Relaxed crystal structures

KMg2ScS4 (P-3m1), relaxed in r2SCAN:
{"group": "P-3m1", "cell": {"a": 3.893, "c": 13.966}, "sites": [["Sc", "1a", 0, 0, 0], ["K", "1b", 0, 0, 0.5], ["S", "2d", "1/3", "2/3", 0.0962], ["Mg", "2d", "1/3", "2/3", 0.2711], ["S", "2d", "2/3", "1/3", 0.3393]]}

KMg2ScSe2S2 (P-3m1), relaxed in r2SCAN:
{"group": "P-3m1", "cell": {"a": 3.961, "c": 14.356}, "sites": [["Sc", "1a", 0, 0, 0], ["K", "1b", 0, 0, 0.5], ["Se", "2d", "1/3", "2/3", 0.102], ["Mg", "2d", "1/3", "2/3", 0.2804], ["S", "2d", "2/3", "1/3", 0.3444]]}

NaMgScSe3 (R3m), relaxed in r2SCAN:
{"group": "R3m", "cell": {"a": 3.997, "c": 31.204}, "sites": [["Sc", "3a", 0, 0, 0], ["Se", "3a", 0, 0, 0.3798], ["Mg", "3a", 0, 0, 0.4618], ["Se", "3a", 0, 0, 0.8293], ["Na", "3a", 0, 0, 0.2244], ["Se", "3a", 0, 0, 0.619]]}

NaMgScTeSe2 (R3m), relaxed in r2SCAN:
{"group": "R3m", "cell": {"a": 4.099, "c": 32.157}, "sites": [["Sc", "3a", 0, 0, 0], ["Se", "3a", 0, 0, 0.3762], ["Mg", "3a", 0, 0, 0.4558], ["Se", "3a", 0, 0, 0.8207], ["Na", "3a", 0, 0, 0.2133], ["Te", "3a", 0, 0, 0.6129]]}

NaMgScTeSe2 (R3m), relaxed in HSEsol:
{"group": "R3m", "cell": {"a": 4.061, "c": 32.053}, "sites": [["Sc", "3a", 0, 0, 0], ["Se", "3a", 0, 0, 0.3759], ["Mg", "3a", 0, 0, 0.4555], ["Se", "3a", 0, 0, 0.8209], ["Na", "3a", 0, 0, 0.2136], ["Te", "3a", 0, 0, 0.6135]]}

NaYMgTeSe2 (R3m), relaxed in r2SCAN:
{"group": "R3m", "cell": {"a": 4.234, "c": 32.346}, "sites": [["Y", "3a", 0, 0, 0], ["Se", "3a", 0, 0, 0.3793], ["Mg", "3a", 0, 0, 0.4586], ["Se", "3a", 0, 0, 0.8208], ["Na", "3a", 0, 0, 0.2134], ["Te", "3a", 0, 0, 0.6095]]}

Na2MgZrS4 (P2/m), relaxed in r2SCAN:
{"group": "P2/m", "cell": {"a": 6.502, "b": 3.766, "c": 6.893, "beta": 108.28}, "sites": [["Mg", "1a", 0, 0, 0], ["Zr", "1e", 0.5, 0.5, 0], ["Na", "1f", 0, 0.5, 0.5], ["Na", "1g", 0.5, 0, 0.5], ["S", "2m", 0.7347, 0, 0.2212], ["S", "2n", 0.2437, 0.5, 0.215]]}

AgMgScSe3 (R3m), relaxed in r2SCAN:
{"group": "R3m", "cell": {"a": 3.998, "c": 30.309}, "sites": [["Sc", "3a", 0, 0, 0], ["Se", "3a", 0, 0, 0.3811], ["Mg", "3a", 0, 0, 0.4656], ["Se", "3a", 0, 0, 0.8343], ["Ag", "3a", 0, 0, 0.2271], ["Se", "3a", 0, 0, 0.6175]]}

LiMgScTeSe2 (R3m), relaxed in r2SCAN:
{"group": "R3m", "cell": {"a": 4.056, "c": 30.795}, "sites": [["Sc", "3a", 0, 0, 0], ["Se", "3a", 0, 0, 0.3786], ["Mg", "3a", 0, 0, 0.4617], ["Se", "3a", 0, 0, 0.8291], ["Li", "3a", 0, 0, 0.2162], ["Te", "3a", 0, 0, 0.6097]]}

Na3Mg3Sc3TeSe8 (Cm), relaxed in r2SCAN:
{"group": "Cm", "cell": {"a": 6.986, "b": 12.107, "c": 10.761, "beta": 102.47}, "sites": [["Sc", "2a", 0.0086, 0, 0], ["Sc", "4b", 0.9924, 0.3284, 0.0001], ["Se", "2a", 0.3818, 0, 0.1366], ["Se", "4b", 0.3736, 0.336, 0.1352], ["Mg", "2a", 0.4588, 0, 0.381], ["Mg", "4b", 0.4569, 0.3337, 0.3784], ["Se", "2a", 0.8248, 0, 0.4798], ["Se", "4b", 0.8237, 0.3331, 0.4782], ["Na", "2a", 0.2025, 0, 0.6623], ["Na", "4b", 0.2267, 0.3244, 0.6623], ["Te", "2a", 0.6112, 0, 0.8396], ["Se", "4b", 0.6169, 0.3333, 0.8572]]}

NaMgScTeSe2 (R-3m), relaxed in r2SCAN:
{"group": "R-3m", "cell": {"a": 4.102, "c": 64.23}, "sites": [["Sc", "3a", 0, 0, 0], ["Sc", "3b", 0, 0, 0.5], ["Se", "6c", 0, 0, 0.6886], ["Mg", "6c", 0, 0, 0.7285], ["Se", "6c", 0, 0, 0.4108], ["Na", "6c", 0, 0, 0.1074], ["Te", "6c", 0, 0, 0.8069]]}

NaMgScTeSe2 (Imm2), relaxed in r2SCAN:
{"group": "Imm2", "cell": {"a": 3.973, "b": 5.829, "c": 12.279}, "sites": [["Sc", "2a", 0, 0, 0], ["Mg", "2a", 0, 0, 0.317], ["Na", "2a", 0, 0, 0.6786], ["Te", "2b", 0, 0.5, 0.9841], ["Se", "2b", 0, 0.5, 0.3501], ["Se", "2b", 0, 0.5, 0.6594]]}
